Relaxed structures: In0.875Ga0.125As/Al0.25Ga0.75P0.0625Sb0.9375 on InP(001)

Each layer is strained to the substrate's lattice, and an alloy is one quasirandom cell.

Bulk Al0.25Ga0.75P0.0625Sb0.9375, strained in its (001) plane (4 Al, 12 Ga, 1 P and 15 Sb atoms), relaxed in r2SCAN+rVV10:
32
Lattice="8.3226 0 0 0 8.3226 0 0 0 12.5114" pbc="T T T"
Ga 4.167 4.164 0.786
Al 8.317 4.162 0.77
Ga 4.304 8.318 0.914
Al 8.158 8.317 0.924
Sb 2.085 8.322 2.35
Sb 2.087 4.161 2.352
Sb 6.235 4.165 2.352
P 6.231 8.321 2.36
Ga 6.234 1.945 3.788
Ga 6.234 6.38 3.788
Ga 2.091 2.078 3.915
Ga 2.091 6.244 3.916
Sb 4.193 2.058 5.441
Sb 8.294 2.064 5.421
Sb 4.195 6.267 5.438
Sb 8.292 6.26 5.418
Ga 4.19 4.165 6.998
Ga 8.298 4.165 6.992
Ga 4.166 8.321 7.034
Al 8.322 8.321 7.029
Sb 6.235 0.001 8.61
Sb 2.083 4.168 8.585
Sb 6.243 4.161 8.599
Sb 2.091 8.319 8.598
Al 2.087 2.063 10.2
Ga 6.234 2.084 10.172
Ga 6.236 6.239 10.166
Ga 2.089 6.262 10.194
Sb 8.295 2.037 11.764
Sb 4.19 2.051 11.786
Sb 4.186 6.268 11.772
Sb 8.301 6.28 11.751

A superlattice of the two layers (6 Al, 24 As, 21 Ga, 21 In, 2 P and 22 Sb atoms), relaxed in r2SCAN:
96
Lattice="8.3226 0 0 0 8.3226 0 0 0 37.3391" pbc="T T T"
Ga 4.202 4.156 0.691
In 8.288 4.155 0.69
In 0.009 0.007 0.753
In 4.153 0.006 0.778
As 2.177 4.146 2.144
As 6.147 4.156 2.204
As 2.073 0.016 2.332
As 6.25 0.006 2.312
In 6.228 2.106 3.843
In 2.096 6.195 3.808
In 6.227 6.217 3.826
In 2.097 2.129 3.863
As 8.306 2.097 5.429
As 0.002 6.223 5.381
As 4.158 6.234 5.403
As 4.179 2.088 5.452
In 4.187 4.184 7.003
In 8.295 4.182 7
In 4.181 8.3 6.997
In 8.298 8.299 6.994
As 2.088 0.002 8.544
As 2.08 4.162 8.521
As 6.24 4.259 8.621
As 6.227 8.222 8.643
In 2.105 2.098 10.1
In 6.222 2.097 10.107
In 2.1 6.227 10.098
Ga 6.224 6.22 10.107
As 8.229 6.234 11.534
As 0.007 2.085 11.632
As 4.252 6.146 11.621
As 4.158 2.182 11.719
In 4.181 8.3 13.137
In 8.3 8.294 13.14
In 0.002 4.187 13.166
Ga 4.169 4.186 13.154
As 6.144 4.169 14.625
As 2.185 4.19 14.657
As 2.08 8.301 14.68
As 6.239 8.32 14.719
In 2.108 2.068 16.243
In 6.216 2.108 16.234
In 6.215 6.219 16.245
In 2.108 6.262 16.292
As 8.306 2.064 17.818
As 8.296 6.261 17.839
As 4.179 2.054 17.868
As 4.188 6.27 17.89
Al 8.316 4.158 19.116
Al 8.178 0.006 19.23
Ga 4.164 4.157 19.175
Ga 4.283 0.005 19.297
Sb 2.065 0.003 20.721
P 6.252 0.006 20.692
Sb 2.07 4.159 20.722
Sb 6.249 4.158 20.717
Ga 6.242 1.937 22.141
Ga 6.242 6.388 22.13
Ga 2.085 2.08 22.286
Ga 2.086 6.243 22.281
Sb 4.198 2.054 23.799
Sb 8.291 2.061 23.791
Sb 4.201 6.27 23.79
Sb 8.287 6.262 23.781
Ga 4.197 4.166 25.356
Ga 8.295 4.166 25.354
Ga 4.168 8.319 25.397
Al 8.321 8.319 25.395
Sb 2.084 4.169 26.946
Sb 6.236 0.001 26.975
Sb 6.247 4.16 26.969
Sb 2.09 8.319 26.962
Ga 6.238 2.081 28.542
Ga 6.24 6.241 28.535
Al 2.083 2.063 28.564
Ga 2.086 6.262 28.561
Sb 4.187 2.05 30.147
Sb 8.297 2.027 30.144
Sb 4.185 6.267 30.133
Sb 8.302 6.287 30.13
Al 8.317 4.161 31.649
Ga 4.165 4.163 31.657
Ga 4.299 8.316 31.786
Al 8.161 8.315 31.837
Sb 2.089 4.162 33.227
Sb 6.231 4.167 33.226
Sb 2.107 8.319 33.254
P 6.207 8.317 33.25
Ga 6.208 1.949 34.67
Ga 6.207 6.373 34.683
Ga 2.116 2.089 34.807
Ga 2.115 6.231 34.814
Sb 8.288 2.049 36.247
Sb 8.29 6.274 36.261
Sb 4.198 2.126 36.362
Sb 4.195 6.196 36.375
